Relaxed structures: Fm-3m Rh(100) on P4/nmm AgLaOS(001)

9 cells of Rh(100) on 4 of AgLaOS(001), with [01-1] along [100]; the film is strained by +0.7% and +0.7% in the plane and −0.5% along its normal. The learned potential PET-MAD placed the film on the substrate, for up to three pairs of terminations. DFT then relaxed up to 6 Å on each side of the interface, with the rest of the substrate held and the rest of the film rigid, and the same atoms of each slab alone.

The interface (Ag16La16O16Rh63S16), relaxed in r2SCAN+rVV10:
127
Lattice="8.1043 0 0 0 8.1043 0 0 0 44.8" pbc="T T F"
Ag 0.002 4.048 7.186
Ag 4.054 4.048 7.186
Ag 0.002 8.1 7.186
Ag 4.054 8.1 7.186
S 4.042 2.021 8.389
S 8.094 2.021 8.389
S 4.042 6.073 8.389
S 8.094 6.073 8.389
La 2.024 0 10.039
La 6.076 0 10.039
La 2.024 4.052 10.039
La 6.076 4.052 10.039
O 4.051 4.051 11.229
O 8.103 4.051 11.229
O 4.051 8.103 11.229
O 8.103 8.103 11.229
O 2.026 2.026 11.255
O 6.078 2.026 11.255
O 2.026 6.078 11.255
O 6.078 6.078 11.255
La 0 2.026 12.484
La 4.052 2.026 12.484
La 0 6.078 12.484
La 4.052 6.078 12.484
S 2.026 0 14.019
S 6.078 0 14.019
S 2.026 4.052 14.019
S 6.078 4.052 14.019
Ag 0 0 15.757
Ag 4.052 0 15.757
Ag 2.026 2.026 15.757
Ag 6.078 2.026 15.757
Ag 0 4.052 15.757
Ag 4.052 4.052 15.757
Ag 2.026 6.078 15.757
Ag 6.078 6.078 15.757
S 0 2.026 17.495
S 4.052 2.026 17.495
S 0 6.078 17.495
S 4.052 6.078 17.495
La 2.026 0 19.031
La 6.078 0 19.031
La 2.026 4.052 19.031
La 6.078 4.052 19.031
O 4.052 4.052 20.131
O 0 4.052 20.186
O 2.014 1.988 20.26
O 6.09 1.988 20.26
O 2.014 6.117 20.259
O 6.09 6.117 20.258
O 0 0.001 20.407
O 4.052 0.001 20.373
La 4.052 2.108 21.449
La 4.052 5.997 21.448
La -0.001 2.091 21.534
La -0.001 6.014 21.532
S 2.005 4.055 22.631
S 6.097 4.055 22.633
S 6.397 0.006 24.55
Ag 2.647 2.609 24.5
Ag 5.454 2.605 24.5
Ag 2.647 5.507 24.499
Ag 5.455 5.51 24.499
S 1.756 0.006 24.571
Rh 6.793 1.346 26.45
Rh 6.793 6.771 26.449
Rh 1.308 1.348 26.455
Rh 4.049 1.347 26.491
Rh 1.306 4.059 26.516
Rh 4.05 4.059 26.509
Rh 6.794 4.059 26.515
Rh 1.308 6.769 26.454
Rh 4.049 6.77 26.49
Rh 2.714 0.006 28.325
Rh 5.386 0.006 28.323
Rh 8.101 0.006 28.347
Rh 2.694 2.696 28.315
Rh 5.405 2.695 28.312
Rh 8.101 2.693 28.319
Rh 2.695 5.421 28.314
Rh 5.405 5.422 28.312
Rh 8.101 5.424 28.319
Rh 1.343 1.359 30.209
Rh 4.05 1.354 30.205
Rh 6.755 1.36 30.209
Rh 1.361 4.059 30.202
Rh 4.049 4.059 30.193
Rh 6.737 4.059 30.202
Rh 1.343 6.758 30.209
Rh 4.05 6.763 30.205
Rh 6.755 6.758 30.209
Rh 2.699 0.006 32.108
Rh 5.4 0.006 32.108
Rh 8.101 0.006 32.108
Rh 2.699 2.708 32.108
Rh 5.4 2.708 32.108
Rh 8.101 2.708 32.108
Rh 2.699 5.409 32.108
Rh 5.4 5.409 32.108
Rh 8.101 5.409 32.108
Rh 1.349 1.357 33.991
Rh 4.05 1.357 33.991
Rh 6.751 1.357 33.991
Rh 1.349 4.059 33.991
Rh 4.05 4.059 33.991
Rh 6.751 4.059 33.991
Rh 1.349 6.76 33.991
Rh 4.05 6.76 33.991
Rh 6.751 6.76 33.991
Rh 2.7 0.004 35.875
Rh 5.402 0.004 35.875
Rh 8.103 0.004 35.875
Rh 2.7 2.706 35.875
Rh 5.402 2.706 35.875
Rh 8.103 2.706 35.875
Rh 2.7 5.407 35.875
Rh 5.402 5.407 35.875
Rh 8.103 5.407 35.875
Rh 1.353 1.354 37.665
Rh 4.054 1.354 37.665
Rh 6.756 1.354 37.665
Rh 1.353 4.056 37.665
Rh 4.054 4.056 37.665
Rh 6.756 4.056 37.665
Rh 1.353 6.757 37.665
Rh 4.054 6.757 37.665
Rh 6.756 6.757 37.665

The strained slab of Fm-3m Rh(100) alone (Rh63), relaxed in r2SCAN+rVV10:
63
Lattice="8.1043 0 0 0 8.1043 0 0 0 25.6" pbc="T T F"
Rh 1.347 1.365 7.191
Rh 4.048 1.365 7.191
Rh 6.75 1.365 7.191
Rh 1.347 4.066 7.191
Rh 4.048 4.066 7.191
Rh 6.75 4.066 7.191
Rh 1.347 6.768 7.191
Rh 4.048 6.768 7.191
Rh 6.75 6.768 7.191
Rh 2.697 0.014 9.011
Rh 5.399 0.014 9.011
Rh 8.1 0.014 9.011
Rh 2.697 2.716 9.011
Rh 5.399 2.716 9.011
Rh 8.1 2.716 9.011
Rh 2.697 5.417 9.011
Rh 5.399 5.417 9.011
Rh 8.1 5.417 9.011
Rh 1.347 1.365 10.893
Rh 4.048 1.365 10.893
Rh 6.749 1.365 10.893
Rh 1.347 4.066 10.893
Rh 4.048 4.066 10.893
Rh 6.749 4.066 10.893
Rh 1.347 6.768 10.893
Rh 4.048 6.768 10.893
Rh 6.749 6.768 10.893
Rh 2.697 0.015 12.799
Rh 5.398 0.015 12.799
Rh 8.1 0.015 12.799
Rh 2.697 2.716 12.799
Rh 5.398 2.716 12.799
Rh 8.1 2.716 12.799
Rh 2.697 5.417 12.799
Rh 5.398 5.417 12.799
Rh 8.1 5.417 12.799
Rh 1.347 1.365 14.683
Rh 4.048 1.365 14.683
Rh 6.75 1.365 14.683
Rh 1.347 4.067 14.683
Rh 4.048 4.067 14.683
Rh 6.75 4.067 14.683
Rh 1.347 6.768 14.683
Rh 4.048 6.768 14.683
Rh 6.75 6.768 14.683
Rh 2.699 0.013 16.567
Rh 5.4 0.013 16.567
Rh 8.101 0.013 16.567
Rh 2.699 2.714 16.567
Rh 5.4 2.714 16.567
Rh 8.101 2.714 16.567
Rh 2.699 5.415 16.567
Rh 5.4 5.415 16.567
Rh 8.101 5.415 16.567
Rh 1.351 1.362 18.357
Rh 4.053 1.362 18.357
Rh 6.754 1.362 18.357
Rh 1.351 4.064 18.357
Rh 4.053 4.064 18.357
Rh 6.754 4.064 18.357
Rh 1.351 6.765 18.357
Rh 4.053 6.765 18.357
Rh 6.754 6.765 18.357
